Relaxed surfaces of Ga5SbAs10Al6 (Imm2)

Miller indices refer to the conventional cell with roughly a = 4.0 Å, b = 44.5 Å, c = 5.7 Å. A slab's termination, or an adsorbate's site, needn't be the most stable one. Unless it was free, the lattice is the bulk crystal's, which may come from another functional.

A (100) slab (36 Al, 60 As, 30 Ga and 6 Sb atoms), relaxed in r2SCAN:
132
Lattice="5.7122 0 0 0 44.4559 0 0 0 24.3864" pbc="T T F"
Sb 4.39 22.228 6.566
As 4.344 2.106 6.93
As 4.402 14.077 6.95
As 4.382 18.066 6.885
As 4.382 26.39 6.885
As 4.402 30.379 6.95
As 4.344 42.349 6.93
As 4.401 6.068 6.992
As 4.404 10.073 6.979
As 4.404 34.383 6.979
As 4.401 38.388 6.992
Ga 5.428 0 7.504
Ga 5.587 20.071 7.502
Ga 5.587 24.385 7.502
Ga 5.592 4.059 7.648
Al 5.565 16.084 7.618
Al 5.565 28.371 7.618
Ga 5.592 40.397 7.648
Al 5.567 8.074 7.683
Al 5.564 12.08 7.656
Al 5.564 32.376 7.656
Al 5.567 36.382 7.683
Ga 3.015 22.228 8.862
Ga 3.151 18.138 9.026
Ga 3.151 26.318 9.026
Ga 3.182 2.159 9.117
Al 3.154 6.096 9.115
Al 3.147 10.099 9.095
Al 3.147 14.112 9.064
As 1.697 20.139 9.108
As 1.697 24.317 9.108
Al 3.147 30.344 9.064
Al 3.147 34.357 9.095
Al 3.154 38.359 9.115
Ga 3.182 42.297 9.117
Sb 1.701 0 9.156
As 1.707 4.111 9.242
As 1.717 8.097 9.231
As 1.715 12.105 9.203
As 1.715 16.123 9.168
As 1.715 28.333 9.168
As 1.715 32.35 9.203
As 1.717 36.359 9.231
As 1.707 40.345 9.242
Sb 4.511 22.228 11.038
As 4.541 14.11 11.13
As 4.544 18.102 11.094
As 4.544 26.354 11.094
As 4.541 30.346 11.13
As 4.53 2.098 11.197
As 4.543 6.083 11.184
Al 0.273 8.092 11.249
As 4.541 10.099 11.16
Al 0.271 12.105 11.221
Al 0.278 16.109 11.191
Ga 0.296 20.076 11.16
Ga 0.296 24.38 11.16
Al 0.278 28.347 11.191
Al 0.271 32.351 11.221
As 4.541 34.357 11.16
Al 0.273 36.363 11.249
As 4.543 38.372 11.184
As 4.53 42.358 11.197
Ga 0.106 0 11.254
Ga 0.288 4.077 11.276
Ga 0.288 40.379 11.276
Al 3.129 14.136 13.137
Ga 3.144 18.151 13.11
Ga 2.962 22.228 13.132
Ga 3.144 26.305 13.11
Al 3.129 30.32 13.137
Ga 3.152 2.152 13.227
Al 3.134 6.119 13.195
Al 3.127 10.123 13.165
As 1.685 12.129 13.227
As 1.687 16.145 13.202
As 1.674 20.13 13.189
As 1.674 24.326 13.189
As 1.687 28.311 13.202
As 1.685 32.327 13.227
Al 3.127 34.333 13.165
Al 3.134 38.337 13.195
Ga 3.152 42.304 13.227
Sb 1.655 0 13.349
As 1.688 4.126 13.293
As 1.685 8.118 13.257
As 1.685 36.338 13.257
As 1.688 40.33 13.293
As 4.563 18.117 15.144
As 4.563 26.339 15.144
As 4.571 6.105 15.218
As 4.571 10.122 15.184
As 4.574 14.131 15.155
Sb 4.557 22.228 15.23
As 4.574 30.325 15.155
As 4.571 34.333 15.184
As 4.571 38.351 15.218
As 4.553 2.089 15.278
Al 0.291 8.116 15.322
Al 0.291 12.129 15.291
Al 0.298 16.132 15.271
Ga 0.326 20.069 15.27
Ga 0.326 24.387 15.27
Al 0.298 28.324 15.271
Al 0.291 32.327 15.291
Al 0.291 36.339 15.322
As 4.553 42.367 15.278
Ga 0.295 4.09 15.36
Ga 0.295 40.366 15.36
Ga 0.159 0 15.524
Al 2.708 10.148 16.73
Al 2.711 14.154 16.704
Ga 2.735 18.169 16.739
Ga 2.735 26.287 16.739
Al 2.711 30.302 16.704
Al 2.708 34.308 16.73
Al 2.709 6.143 16.768
Al 2.709 38.312 16.768
Ga 2.731 2.157 16.884
Ga 2.572 22.228 16.882
Ga 2.731 42.299 16.884
As 1.546 8.151 17.437
As 1.548 12.155 17.407
As 1.545 16.16 17.395
As 1.545 28.296 17.395
As 1.548 32.301 17.407
As 1.546 36.305 17.437
As 1.526 4.162 17.501
As 1.488 20.121 17.456
As 1.488 24.334 17.456
As 1.526 40.294 17.501
Sb 1.534 0 17.82

A (010) slab (6 Al, 10 As, 5 Ga and 1 Sb atoms), relaxed in r2SCAN with the first 12 atoms held:
22
Lattice="4.0425 0 0 0 5.7122 0 0 0 34.5907" pbc="T T F"
Al 2.021 3.044 13.166
As 0 4.463 13.153
Al 0 0.188 15.153
As 2.021 1.607 15.167
Al 2.021 3.045 17.169
As 0 4.463 17.152
Al 0 0.192 19.147
As 2.021 1.607 19.172
As 0 4.457 21.131
Ga 2.021 3.049 21.18
Ga 0 0.195 23.097
As 2.021 1.59 23.162
As 2.021 1.773 6.958
Ga 0 0.609 7.636
Al 2.021 3.034 9.081
As 0 4.451 9.176
As 2.021 1.633 11.143
Al 0 0.204 11.176
Ga 2.021 2.813 25.322
Sb 0 4.421 25.26
Ga 0 0.614 27.024
As 2.021 1.819 27.596

A (1 11 2) slab (36 Al, 60 As, 30 Ga and 6 Sb atoms), relaxed in r2SCAN with the first 44 atoms held:
132
Lattice="9.8994 0 0 3.31 25.6648 0 0 0 24.5996" pbc="T T F"
Ga 10.018 20.784 11.243
Ga 6.605 23.334 11.181
As 2.566 0.014 11.343
Ga 6.709 2.301 11.345
As 5.877 4.629 11.329
Al 10.008 6.942 11.327
As 2.578 6.961 11.329
Al 6.709 9.272 11.324
As 9.179 9.263 11.311
Al 3.41 11.575 11.307
As 5.88 11.591 11.308
As 2.581 13.893 11.29
Al 10.011 13.904 11.305
Al 6.714 16.199 11.286
As 9.182 16.225 11.289
Ga 3.416 18.542 11.293
As 5.879 18.508 11.254
As 12.473 20.854 11.252
Sb 9.178 23.264 11.301
Ga 0.11 0.057 11.399
As 9.172 2.352 11.355
Al 3.41 4.645 11.35
Ga 3.303 22.168 13.201
As 2.575 3.463 13.35
Al 6.707 5.776 13.348
As 9.176 5.795 13.349
Al 3.407 8.106 13.344
As 5.877 8.097 13.331
As 2.578 10.425 13.328
Al 10.008 10.409 13.327
Al 6.71 12.738 13.325
As 9.179 12.727 13.31
Al 3.412 15.033 13.306
As 5.88 15.059 13.31
As 2.577 17.342 13.274
Ga 10.014 17.376 13.313
Ga 6.716 19.618 13.263
As 9.172 19.688 13.272
Sb 5.876 22.098 13.322
Ga 3.408 1.135 13.366
As 5.87 1.186 13.376
Al 10.007 3.479 13.371
As 12.473 24.513 13.363
Ga 10.018 24.555 13.419
Sb 2.846 0.188 6.83
As 12.551 20.932 7.003
As 9.278 23.29 6.988
As 9.222 2.593 7.079
As 5.924 4.787 7.118
As 2.644 7.077 7.113
As 9.245 9.385 7.109
As 5.949 11.691 7.098
As 2.653 14.014 7.093
As 9.251 16.315 7.075
As 5.961 18.662 7.071
Ga 0.356 0.458 7.535
Ga 6.96 23.479 7.63
Al 6.936 16.548 7.747
Al 3.632 18.834 7.718
Ga 10.247 21.18 7.709
Ga 6.895 2.677 7.782
Ga 3.606 4.969 7.795
Al 10.225 7.283 7.786
Al 6.929 9.59 7.777
Al 3.634 11.911 7.768
Al 10.234 14.215 7.757
Ga 3.389 21.926 9.141
Ga 9.928 24.456 9.081
Al 3.375 8.078 9.246
Al 9.976 10.391 9.235
Al 6.68 12.704 9.221
Al 3.38 15.026 9.22
Al 9.981 17.328 9.198
As 9.155 19.648 9.248
Ga 6.686 19.687 9.205
As 5.852 22.019 9.222
Sb 12.526 24.452 9.215
As 5.853 1.133 9.328
Ga 3.387 1.158 9.275
Ga 9.97 3.459 9.271
Al 6.671 5.765 9.26
As 9.141 5.779 9.337
As 5.846 8.086 9.332
As 2.549 10.397 9.312
As 9.151 12.713 9.312
As 5.853 15.025 9.289
As 2.551 17.35 9.294
As 2.54 3.47 9.362
As 2.56 6.914 15.336
As 9.161 9.236 15.33
As 5.865 11.549 15.318
As 2.566 13.858 15.298
As 9.177 16.167 15.295
As 5.858 18.494 15.29
Al 6.687 2.288 15.448
As 9.156 2.273 15.351
Al 3.385 4.59 15.424
As 5.857 4.607 15.354
Al 9.987 6.916 15.42
Al 6.688 9.228 15.403
Al 3.392 11.543 15.4
Al 9.992 13.846 15.385
Ga 6.704 16.178 15.399
Ga 3.396 18.406 15.358
Ga 9.803 20.875 15.391
Sb 12.408 20.888 15.355
As 9.153 23.277 15.382
Ga 3.4 25.608 15.438
As 5.864 25.632 15.379
Ga 6.7 23.321 15.526
Al 3.64 1.494 16.903
Al 10.246 3.796 16.886
Al 6.948 6.131 16.881
Al 3.651 8.435 16.869
Al 10.257 10.753 16.862
Al 6.962 13.054 16.862
Ga 3.67 15.326 16.877
Ga 10.267 17.594 16.919
Ga 6.753 20.043 16.939
Ga 10.248 24.78 16.931
Ga 3.647 22.543 17
As 9.264 5.905 17.545
As 5.967 8.236 17.54
As 2.672 10.54 17.532
As 9.279 12.857 17.526
As 5.991 15.164 17.542
As 2.71 17.437 17.537
As 5.961 1.248 17.557
As 2.663 3.602 17.562
As 5.96 22.244 17.629
As 12.575 24.673 17.611
Sb 9.2 19.834 17.792

A (110) slab (18 Al, 30 As, 15 Ga and 3 Sb atoms), relaxed in r2SCAN with the first 24 atoms held:
66
Lattice="5.7122 0 0 -2.8561 22.3196 0 0 0 26.1665" pbc="T T F"
As 1.59 19.85 10.975
Ga 2.853 21.954 11.166
As 4.446 1.737 11.357
Ga 0.193 3.711 11.537
As 4.463 5.711 11.719
Al 0.189 7.706 11.9
As 4.463 9.699 12.081
Al 0.188 11.692 12.262
As -1.249 13.682 12.443
Al 0.192 15.669 12.624
As -1.256 17.644 12.804
Ga 0.195 19.603 12.982
Sb -1.26 21.771 13.179
Ga 3.051 1.619 13.376
As 1.6 3.577 13.554
Al 3.048 5.552 13.734
As 1.607 7.539 13.914
Al 3.044 9.53 14.095
As 1.607 11.522 14.277
Al 3.045 13.516 14.458
As 1.607 15.51 14.639
Ga 3.049 17.51 14.821
As 1.59 19.484 15.001
Ga 2.853 21.587 15.192
As 4.152 1.978 7.168
As 4.308 6.011 7.528
Ga 1.902 21.936 7.827
As 4.333 10.048 7.901
Ga -0.275 3.881 7.972
As -1.366 14.071 8.269
Al -0.233 7.964 8.377
As -1.252 18.116 8.492
Al -0.221 12.001 8.749
Ga 0.273 20.057 8.907
Sb -1.406 22.092 9.003
Al -0.162 16.03 9.055
Ga 2.963 1.921 9.31
As 1.589 3.915 9.55
Al 3.066 5.884 9.645
As 1.643 7.881 9.913
Al 3.075 9.89 10.009
As 1.654 11.89 10.282
Al 3.08 13.915 10.37
As 1.686 15.935 10.633
Ga 3.193 17.973 10.659
As 4.35 1.31 15.479
Ga 0.177 3.316 15.619
As 4.481 5.351 15.742
Al 0.222 7.355 15.981
As 4.505 9.364 16.092
Al 0.236 11.357 16.348
As -1.188 13.364 16.455
Al 0.29 15.325 16.717
As -1.062 17.341 16.774
Ga 0.385 19.343 17.102
Ga 2.512 1.299 17.173
Al 2.617 5.275 17.283
Sb -1.561 21.122 17.463
Al 2.641 9.279 17.63
As 1.326 3.272 17.837
Al 2.677 13.297 18.008
As 1.456 7.218 18.114
Ga 2.807 17.328 18.307
As 1.483 11.231 18.474
As 1.553 15.295 18.848
As 2.162 19.62 18.892
